Relaxed surfaces of VGaGe2Li8Zn4S16 (I-4)

Miller indices refer to the conventional cell with roughly a = 7.8 Å, c = 20.5 Å. A slab's termination, or an adsorbate's site, needn't be the most stable one. Unless it was free, the lattice is the bulk crystal's, which may come from another functional.

A (112) slab (3 Ga, 6 Ge, 24 Li, 48 S, 3 V and 12 Zn atoms), relaxed in r2SCAN+rVV10 with the first 44 atoms held:
96
Lattice="11.1165 0 0 0 11.6614 0 0 0 30.4644" pbc="T T F"
Li 8.352 2.245 12.106
Li 11.082 8.115 12.149
Li 2.764 2.212 12.166
Li 5.593 8.101 12.176
S 4.242 0.468 12.716
S 9.951 0.453 12.682
S 7.044 6.261 12.688
S 1.511 6.357 12.68
Li 5.558 4.43 13.33
Li 8.337 10.292 13.347
Li 0 4.582 13.412
Li 2.779 10.381 13.395
S 7.048 2.645 14.081
S 1.437 2.728 14.097
S 9.768 8.528 14.054
S 4.232 8.482 14.201
Zn 5.465 1.007 14.544
Zn 8.418 6.764 14.488
Zn 0.094 0.93 14.684
Zn 2.699 6.675 14.653
S 4.072 4.891 15.214
S 6.724 10.729 15.237
S 1.317 10.766 15.231
S 9.605 4.937 15.299
Ge 2.779 3.181 15.814
Ge 8.337 3.181 15.814
Ga 0 9.012 15.814
V 5.558 9.012 15.814
S 6.884 7.372 16.25
S 9.627 1.436 16.31
S 4.121 1.495 16.371
S 1.349 7.273 16.369
Li 5.524 5.466 17.036
Li 2.794 11.257 16.992
Li 0.035 5.452 17.062
Li 8.322 11.224 17.053
S 1.486 3.611 17.574
S 7.069 3.708 17.566
S 4.393 9.465 17.568
S 9.8 9.481 17.602
Li 0 1.781 18.216
Li 2.779 7.643 18.233
Li 5.558 1.933 18.298
Li 8.337 7.732 18.281
S 10.132 3.055 7.634
Li 8.646 4.723 7.703
Li 2.56 1.09 8.681
Li 8.764 1.601 8.747
S 1.624 5.34 9.104
S 4.244 11.181 9.079
S 7.008 5.515 9.222
S 9.866 11.107 9.299
Zn 11.023 3.892 9.478
Zn 3.213 9.502 10.113
S 6.877 1.822 10.24
Zn 5.869 3.824 10.183
S 9.706 7.512 10.23
S 4.158 7.505 10.344
Zn 8.595 9.441 10.299
S 1.087 1.746 10.403
Ga 5.529 0.109 10.868
Ge 2.743 5.865 10.875
Ge 8.378 5.88 10.938
V 0.023 11.65 10.945
S 9.705 4.169 11.437
S 1.35 9.978 11.399
S 4.047 4.09 11.458
S 6.837 9.992 11.502
S 4.148 5.84 18.932
S 1.491 11.654 18.935
S 7.03 0.09 19.012
S 9.828 5.867 19.085
Zn 2.793 4.032 19.448
Zn 11.061 9.973 19.391
Zn 8.371 4.063 19.543
Zn 5.611 10.012 19.526
S 4.065 2.239 20.181
S 9.67 2.233 20.151
Ga 5.87 6.175 20.222
S 6.83 8.155 20.154
S 1.202 8.14 20.276
Ge 2.776 0.481 20.703
Ge 8.353 0.535 20.775
V 0.076 6.331 20.771
S 4.002 10.321 21.132
S 1.389 4.658 21.203
S 9.673 10.441 21.227
S 6.984 4.669 21.307
Li 8.708 8.298 21.51
Li 5.831 2.684 21.716
Li 0.241 2.582 21.839
Li 0.803 10.257 22.135
S 1.666 0.789 22.538
S 10.072 6.624 22.488
S 7.272 1.015 22.604
Li 5.503 11.224 22.629

A (100) slab (3 Ga, 6 Ge, 24 Li, 48 S, 3 V and 12 Zn atoms), relaxed in r2SCAN+rVV10:
96
Lattice="7.8606 0 0 0 20.5031 0 0 0 26.37" pbc="T T F"
S 3.333 1.045 7.099
S 7.519 16.368 7.288
S 3.525 11.631 7.676
S 6.681 6.566 7.791
Zn 2.489 2.805 7.919
Li 5.9 11.774 7.999
Li 1.96 16.797 8.009
Zn 6.59 18.056 8.181
Li 4.684 5.51 8.922
S 1.822 14.35 8.931
Ga 3.678 0.08 9.096
S 1.97 4.532 9.057
S 5.795 9.563 9.134
S 2.01 18.987 9.146
S 6.244 3.518 9.192
Ge 7.61 5.306 9.216
S 2.316 8.79 9.294
V 3.829 10.354 9.287
S 6.009 13.904 9.28
Ge 7.748 15.254 9.283
S 5.815 19.651 9.328
Li 0.179 0.072 9.447
Li 0.241 9.833 9.71
Li 3.901 14.762 9.952
S 3.737 1.338 10.986
Li 1.971 2.982 11.041
Li 1.843 12.915 11.044
S 7.702 16.668 11.036
Li 5.89 7.822 11.116
S 3.845 11.625 11.144
Zn 5.642 2.654 11.181
S 0.018 6.409 11.16
Zn 1.851 17.885 11.152
Li 5.781 18.137 11.242
S 3.963 6.335 11.319
Zn 2.025 7.617 11.333
S 7.831 11.539 11.338
Zn 5.888 12.691 11.356
S 3.857 16.692 11.357
S 7.779 1.345 11.48
S 1.791 19.321 13.042
S 5.744 3.859 13.142
V 0 0.065 13.185
Li 3.93 0.262 13.185
S 2.117 3.859 13.228
Li 0 5.134 13.185
Ge 3.93 5.163 13.185
S 1.891 8.968 13.174
S 5.969 8.968 13.196
Ga 0 10.2 13.185
Li 3.93 10.224 13.185
S 2.093 14.176 13.174
S 5.768 14.176 13.196
Li 0 15.425 13.185
Ge 3.93 15.412 13.185
S 6.069 19.321 13.328
S 0.081 1.345 14.89
Zn 5.835 7.617 15.037
S 0.029 11.539 15.032
Zn 1.972 12.691 15.014
S 4.004 16.692 15.013
S 3.897 6.335 15.051
Li 2.079 18.137 15.128
Zn 2.219 2.654 15.189
S 7.843 6.409 15.21
S 4.015 11.625 15.226
Zn 6.009 17.885 15.218
Li 5.89 2.982 15.329
Li 1.971 7.822 15.254
Li 6.017 12.915 15.326
S 0.158 16.668 15.334
S 4.124 1.338 15.384
Li 3.96 14.762 16.418
Li 7.619 9.833 16.66
Li 7.682 0.072 16.923
S 2.046 19.651 17.042
S 5.545 8.79 17.076
V 4.032 10.354 17.083
S 1.852 13.904 17.09
Ge 0.112 15.254 17.087
S 1.617 3.518 17.178
Ge 0.25 5.306 17.154
S 2.066 9.563 17.236
S 5.85 18.987 17.224
Ga 4.182 0.08 17.274
S 5.89 4.532 17.313
Li 3.176 5.51 17.448
S 6.038 14.35 17.439
Zn 1.271 18.056 18.189
Li 1.961 11.774 18.371
Li 5.9 16.797 18.361
Zn 5.371 2.805 18.451
S 1.18 6.566 18.579
S 4.335 11.631 18.694
S 0.342 16.368 19.082
S 4.528 1.045 19.271

A (112) slab (3 Ga, 6 Ge, 24 Li, 48 S, 3 V and 12 Zn atoms), relaxed in r2SCAN+rVV10 with the first 36 atoms held:
96
Lattice="11.1165 0 0 0 11.6614 0 0 0 29.2018" pbc="T T F"
Li 0 1.781 12.084
Li 2.779 7.643 12.101
Li 8.337 7.732 12.149
Li 5.558 1.933 12.166
S 4.21 5.879 12.808
S 1.49 11.657 12.835
S 6.995 0.079 12.851
S 9.79 5.833 12.956
Zn 2.859 4.114 13.243
Zn 11.023 10.019 13.298
Zn 8.257 4.025 13.407
Zn 5.652 9.942 13.439
S 9.631 2.242 13.968
S 1.165 8.08 13.991
S 6.875 8.117 13.985
S 4.047 2.288 14.053
Ge 2.779 0.532 14.568
Ge 8.337 0.532 14.568
V 0 6.363 14.568
Ga 5.558 6.363 14.568
S 1.326 4.722 15.004
S 6.907 4.624 15.123
S 4.069 10.448 15.064
S 9.68 10.507 15.125
Li 8.352 8.608 15.746
Li 5.593 2.803 15.816
Li 11.082 2.817 15.79
Li 2.764 8.575 15.807
S 7.044 0.962 16.328
S 1.511 1.059 16.321
S 9.951 6.816 16.323
S 4.242 6.831 16.356
Li 8.337 4.994 16.987
Li 2.779 5.083 17.036
Li 5.558 10.793 16.97
Li 0 10.945 17.053
S 9.859 8.468 7.764
S 7.171 2.74 7.906
S 1.496 2.878 7.958
S 4.31 8.598 8.072
Li 0.558 5.176 8.159
Zn 0.369 1.103 8.877
Zn 5.897 1.238 8.918
Zn 8.663 7.061 8.905
S 1.387 10.794 8.896
S 4.241 4.852 8.979
Zn 3.267 6.866 9.107
S 6.786 10.756 9.062
S 9.604 4.996 9.258
Ga 0.017 9.108 9.486
Ge 2.852 3.265 9.649
Ge 8.37 3.19 9.67
V 5.578 9.099 9.683
S 1.32 7.207 10.084
S 9.659 1.433 10.192
S 4.087 1.473 10.219
S 6.822 7.362 10.205
Li 2.738 11.189 10.775
Li 5.566 5.384 10.916
Li 8.385 11.158 10.922
Li 0.069 5.446 11.045
S 1.538 3.609 11.429
S 7.097 3.656 11.446
S 9.895 9.418 11.41
S 4.37 9.489 11.45
S 9.791 3.263 17.739
S 4.238 3.164 17.816
S 7.053 9.035 17.757
S 1.495 9.132 17.771
Zn 8.469 1.459 18.082
Zn 2.653 1.439 18.242
Zn 5.435 7.429 18.209
Zn 0.195 7.29 18.263
S 6.659 5.397 18.938
S 1.359 5.459 18.906
S 9.638 11.283 18.889
S 4.018 11.343 19.029
V 5.571 3.611 19.465
Ge 8.367 9.524 19.523
Ga 11.066 3.784 19.583
Ge 2.771 9.519 19.579
S 6.842 1.866 19.832
S 9.663 7.714 19.83
S 1.304 1.966 19.995
S 4.217 7.936 20.097
Li 5.97 11.229 20.337
Li 3.127 5.84 20.374
Li 0.267 11.601 20.424
Li 8.482 5.761 20.546
Li 3.388 1.639 20.93
S 4.419 3.886 21.205
Li 8.595 2.432 21.318
S 7.512 9.943 21.436
S 1.662 9.992 21.404
S 9.956 4.227 21.454
Li 11.046 8.461 21.532

A (110) slab (2 Ga, 4 Ge, 16 Li, 32 S, 2 V and 8 Zn atoms), relaxed in r2SCAN+rVV10 with the first 32 atoms held:
64
Lattice="11.1165 0 0 -5.5583 10.2515 0 0 0 27.0027" pbc="T T F"
Zn 5.465 2.608 11.305
Li 2.779 0.051 11.385
Ge -2.779 5.126 11.385
Ge 2.779 5.126 11.385
Li 0.035 7.717 11.4
Li 5.524 7.717 11.37
Li 2.779 10.201 11.385
Zn 0.094 2.608 11.465
S -1.49 3.828 12.653
S 4.121 3.909 12.679
S 1.486 6.343 12.728
S 7.069 6.424 12.675
S 6.724 1.234 12.838
S 1.317 1.264 12.816
S 4.21 8.987 12.848
S -1.326 9.017 12.999
Li 2.794 2.535 14.13
Zn 2.859 7.643 14.071
Ga 0 0 14.164
V 5.558 0 14.164
Li 8.322 2.535 14.199
Li 0 5.04 14.164
Li 5.558 5.212 14.164
Zn -2.859 7.643 14.258
S 1.326 9.017 15.33
S 4.393 1.234 15.491
S 9.8 1.264 15.513
S -4.21 8.987 15.481
S -1.486 6.343 15.601
S 1.49 3.828 15.676
S 6.995 3.909 15.65
S 4.047 6.424 15.654
S 1.215 0.919 7.219
S -1.221 8.922 7.168
S 4.179 8.972 7.251
V 5.541 10.116 8.484
Li 2.382 2.366 8.717
Zn -2.331 7.895 8.806
Ga -0.31 9.993 8.794
Zn 3.02 8.112 8.946
Li 6.179 5.908 9.211
S -4.268 8.667 9.665
S 10.091 1.086 9.938
S 4.205 1.361 9.857
S -1.415 6.248 10.028
S 4.015 6.371 9.999
S 1.31 9.082 9.981
S 7.042 3.873 10.092
S 1.406 3.985 10.107
Zn -0.327 2.935 16.572
Li 2.567 0.36 16.662
Li 0.15 7.567 16.841
Li 7.972 0.475 16.961
Ge 2.782 5.163 17.035
Ge 8.281 5.166 16.966
Li 5.79 7.372 16.963
Zn 5.588 2.659 17.126
S 3.892 3.745 18.247
S -1.512 3.825 18.252
S 1.677 6.578 18.292
S 7.178 6.186 18.495
S 6.629 1.367 18.586
Li 7.183 3.56 19.237
Li 0.108 5.209 19.178

A (112) slab (5 Ga, 10 Ge, 40 Li, 80 S, 5 V and 20 Zn atoms), relaxed in r2SCAN+rVV10 with the first 61 atoms held:
160
Lattice="11.1165 0 0 0 11.6614 0 0 0 40.237" pbc="T T F"
S 9.605 4.937 15.299
Ge 2.779 3.181 15.814
Ge 8.337 3.181 15.814
Ga 0 9.012 15.814
V 5.558 9.012 15.814
S 6.884 7.372 16.25
S 9.627 1.436 16.31
S 4.121 1.495 16.371
S 1.349 7.273 16.369
Li 5.524 5.466 17.036
Li 2.794 11.257 16.992
Li 0.035 5.452 17.062
Li 8.322 11.224 17.053
S 1.486 3.611 17.574
S 7.069 3.708 17.566
S 4.393 9.465 17.568
S 9.8 9.481 17.602
Li 0 1.781 18.216
Li 2.779 7.643 18.233
Li 5.558 1.933 18.298
Li 8.337 7.732 18.281
S 4.21 5.879 18.94
S 6.995 0.079 18.983
S 1.49 11.657 18.967
S 9.79 5.833 19.087
Zn 2.859 4.114 19.375
Zn 11.023 10.019 19.43
Zn 8.257 4.025 19.539
Zn 5.652 9.942 19.571
S 9.631 2.242 20.1
S 1.165 8.08 20.123
S 6.875 8.117 20.117
S 4.047 2.288 20.185
Ge 2.779 0.532 20.7
Ge 8.337 0.532 20.7
V 0 6.363 20.7
Ga 5.558 6.363 20.7
S 1.326 4.722 21.136
S 4.069 10.448 21.196
S 6.907 4.624 21.255
S 9.68 10.507 21.257
Li 5.593 2.803 21.948
Li 11.082 2.817 21.922
Li 2.764 8.575 21.939
Li 8.352 8.608 21.878
S 7.044 0.962 22.46
S 1.511 1.059 22.453
S 4.242 6.831 22.488
S 9.951 6.816 22.454
Li 8.337 4.994 23.119
Li 5.558 10.793 23.102
Li 2.779 5.083 23.167
Li 0 10.945 23.184
S 9.768 3.23 23.826
S 7.048 9.007 23.853
S 1.437 9.091 23.87
S 4.232 3.184 23.974
Zn 8.418 1.465 24.261
Zn 5.465 7.369 24.316
Zn 2.699 1.376 24.426
Zn 0.094 7.293 24.457
S 10.163 2.995 7.637
Li 8.664 4.658 7.719
Li 2.537 1.078 8.729
Li 8.784 1.536 8.724
S 1.658 5.259 9.107
S 4.222 11.154 9.089
S 7.017 5.48 9.222
S 9.894 11.073 9.348
Zn 11.045 3.829 9.486
S 6.897 1.786 10.2
Zn 5.887 3.787 10.196
S 9.717 7.483 10.197
Zn 3.18 9.497 10.155
S 4.137 7.491 10.293
Zn 8.61 9.411 10.342
S 1.084 1.715 10.483
Ga 5.552 0.076 10.845
Ge 2.772 5.828 10.867
Ge 8.392 5.861 10.928
V 0.016 11.617 11.016
S 9.72 4.152 11.429
S 4.092 4.087 11.5
S 1.347 9.949 11.485
S 6.838 9.96 11.52
Li 8.367 2.254 12.062
Li 5.591 8.03 12.099
Li 11.093 8 12.119
Li 2.788 2.225 12.206
S 9.899 0.408 12.731
S 4.276 0.482 12.682
S 1.541 6.32 12.676
S 7.087 6.274 12.688
Li 5.563 4.486 13.404
Li 0.001 4.571 13.38
Li 8.274 10.288 13.438
Li 2.807 10.418 13.47
S 9.778 8.531 14.034
S 1.438 2.721 14.105
S 7.053 2.661 14.067
S 4.251 8.479 14.185
Zn 5.469 1.031 14.537
Zn 8.433 6.771 14.502
Zn 2.69 6.682 14.64
Zn 0.086 0.93 14.683
S 4.06 4.903 15.245
S 1.309 10.778 15.261
S 6.704 10.755 15.268
S 6.729 5.431 25.013
S 1.309 5.461 24.98
S 4.06 11.241 24.964
S 9.608 11.306 25.075
Ga 0.012 3.699 25.573
V 5.568 3.705 25.574
Ge 2.771 9.539 25.589
Ge 8.335 9.557 25.595
S 6.873 2.045 26.026
S 9.63 7.813 26.086
S 4.121 7.858 26.135
S 1.38 1.993 26.167
Li 2.775 5.97 26.728
Li 5.498 0.114 26.759
Li 8.343 5.932 26.833
Li 0.04 0.175 26.858
S 4.369 4.162 27.299
S 9.788 4.156 27.34
S 1.492 9.984 27.346
S 7.115 10.082 27.391
Li 8.4 2.373 28.01
Li 11.095 8.17 28.015
Li 5.591 8.278 28.033
Li 2.642 2.484 28.171
S 4.11 0.606 28.662
S 1.462 6.348 28.679
S 7.043 6.459 28.772
S 9.858 0.551 28.885
Zn 5.629 4.7 29.238
Zn 11.005 4.69 29.151
Zn 2.813 10.428 29.21
Zn 8.386 10.433 29.372
Ga 5.851 0.899 29.938
S 6.861 2.852 29.86
S 4.065 8.599 29.903
S 9.67 8.598 29.97
S 1.139 2.885 30.147
Ge 2.778 6.836 30.427
V 0.069 1.023 30.589
Ge 8.329 6.904 30.562
S 4.006 5.01 30.835
S 9.646 5.147 31.006
S 1.419 11.033 30.992
S 6.936 11.059 31.068
Li 8.7 2.981 31.277
Li 5.8 9.059 31.465
Li 0.28 8.947 31.622
Li 0.782 4.977 31.898
S 10.021 1.258 32.281
S 1.706 7.144 32.287
Li 5.437 5.953 32.374
S 7.224 7.385 32.374

A (112) slab (5 Ga, 10 Ge, 40 Li, 80 S, 5 V and 20 Zn atoms), relaxed in r2SCAN+rVV10 with the first 64 atoms held:
160
Lattice="11.1165 0 0 0 11.6614 0 0 0 38.9744" pbc="T T F"
S 1.326 4.722 15.004
S 6.907 4.624 15.123
S 4.069 10.448 15.064
S 9.68 10.507 15.125
Li 8.352 8.608 15.746
Li 5.593 2.803 15.816
Li 11.082 2.817 15.79
Li 2.764 8.575 15.807
S 7.044 0.962 16.328
S 1.511 1.059 16.321
S 9.951 6.816 16.323
S 4.242 6.831 16.356
Li 8.337 4.994 16.987
Li 2.779 5.083 17.036
Li 5.558 10.793 16.97
Li 0 10.945 17.053
S 9.768 3.23 17.695
S 7.048 9.007 17.721
S 1.437 9.091 17.738
S 4.232 3.184 17.842
Zn 8.418 1.465 18.129
Zn 5.465 7.369 18.184
Zn 2.699 1.376 18.294
Zn 0.094 7.293 18.325
S 6.724 5.431 18.877
S 1.317 5.468 18.872
S 4.072 11.254 18.855
S 9.605 11.3 18.94
Ga 0 3.714 19.455
V 5.558 3.714 19.455
Ge 2.779 9.544 19.455
Ge 8.337 9.544 19.455
S 6.884 2.073 19.891
S 1.349 1.975 20.01
S 9.627 7.799 19.951
S 4.121 7.858 20.012
Li 2.794 5.958 20.633
Li 0.035 0.153 20.703
Li 5.524 0.168 20.676
Li 8.322 5.926 20.693
S 4.393 4.167 21.209
S 9.8 4.182 21.243
S 1.486 9.974 21.215
S 7.069 10.071 21.207
Li 2.779 2.344 21.874
Li 8.337 2.433 21.922
Li 0 8.144 21.857
Li 5.558 8.295 21.939
S 4.21 0.581 22.581
S 1.49 6.358 22.608
S 6.995 6.442 22.624
S 9.79 0.534 22.728
Zn 2.859 10.477 23.015
Zn 11.023 4.72 23.071
Zn 5.652 4.644 23.211
Zn 8.257 10.388 23.18
S 9.631 8.604 23.741
S 1.165 2.782 23.763
S 6.875 2.818 23.758
S 4.047 8.651 23.826
V 0 1.064 24.341
Ga 5.558 1.064 24.341
Ge 2.779 6.895 24.341
Ge 8.337 6.895 24.341
S 9.816 8.462 7.758
S 7.194 2.712 7.931
S 1.488 2.889 7.989
S 4.326 8.575 8.07
Li 0.548 5.19 8.208
Zn 0.367 1.104 8.9
Zn 5.889 1.239 8.944
Zn 8.65 7.054 8.932
S 1.378 10.788 8.862
S 4.258 4.835 8.995
Zn 3.281 6.845 9.105
S 6.773 10.751 9.083
S 9.591 4.993 9.303
Ga 0.011 9.1 9.448
Ge 8.371 3.176 9.706
Ge 2.852 3.268 9.675
V 5.57 9.087 9.696
S 1.302 7.18 10.028
S 4.074 1.462 10.235
S 6.821 7.368 10.249
S 9.689 1.448 10.252
Li 2.721 11.178 10.75
Li 5.583 5.368 10.928
Li 8.415 11.158 10.894
Li 0.051 5.458 11.088
S 9.908 9.412 11.386
S 4.327 9.466 11.443
S 1.559 3.642 11.463
S 7.077 3.613 11.473
Li 2.678 7.619 12.074
Li 0.031 1.841 12.161
Li 5.537 1.859 12.207
Li 8.333 7.807 12.197
S 1.494 0.007 12.818
S 7.031 0.034 12.83
S 4.215 5.905 12.792
S 9.746 5.849 12.996
Zn 2.901 4.129 13.278
Zn 11.015 10.034 13.268
Zn 8.251 4.002 13.42
Zn 5.615 9.936 13.401
S 9.625 2.237 14.003
S 1.154 8.086 13.984
S 6.859 8.141 14.015
S 4.054 2.278 14.07
Ge 2.774 0.523 14.567
Ge 8.329 0.52 14.568
Ga 5.562 6.37 14.566
V 11.115 6.365 14.575
S 1.323 11.077 24.777
S 4.095 5.185 24.881
S 9.636 5.172 24.867
S 6.917 10.999 24.898
Li 2.816 3.271 25.574
Li 8.228 3.352 25.613
Li 5.612 9.174 25.561
Li 11.038 9.211 25.608
S 9.934 1.533 26.071
S 7.054 7.349 26.084
S 1.466 7.396 26.063
S 4.251 1.512 26.156
Li 0.027 5.56 26.702
Li 2.799 11.386 26.795
Li 8.292 11.371 26.81
Li 5.438 5.677 26.902
S 1.492 3.799 27.498
S 9.775 9.66 27.542
S 6.891 3.829 27.636
S 4.239 9.471 27.558
Zn 8.444 7.861 27.857
Zn 0.216 1.948 28.001
Zn 5.383 2.057 28.044
Zn 2.611 7.787 27.999
S 9.679 6.004 28.53
S 1.381 0.136 28.656
S 6.649 0.12 28.726
S 3.947 6.019 28.959
Ge 8.445 4.264 29.201
V 5.556 9.962 29.221
Ge 2.592 4.241 29.384
Ga 11.076 10.149 29.377
S 9.665 2.421 29.51
S 6.806 8.237 29.579
S 1.339 8.358 29.792
S 4.104 2.659 29.92
Li 5.659 4.547 30.117
Li 0.208 6.397 30.172
Li 3.006 0.535 30.283
Li 8.521 0.469 30.259
Li 3.482 7.917 30.667
S 4.394 10.235 30.953
Li 8.443 8.932 31.128
S 1.399 4.636 31.163
S 7.772 4.687 31.215
S 9.953 10.603 31.237
Li 10.289 3.686 31.394
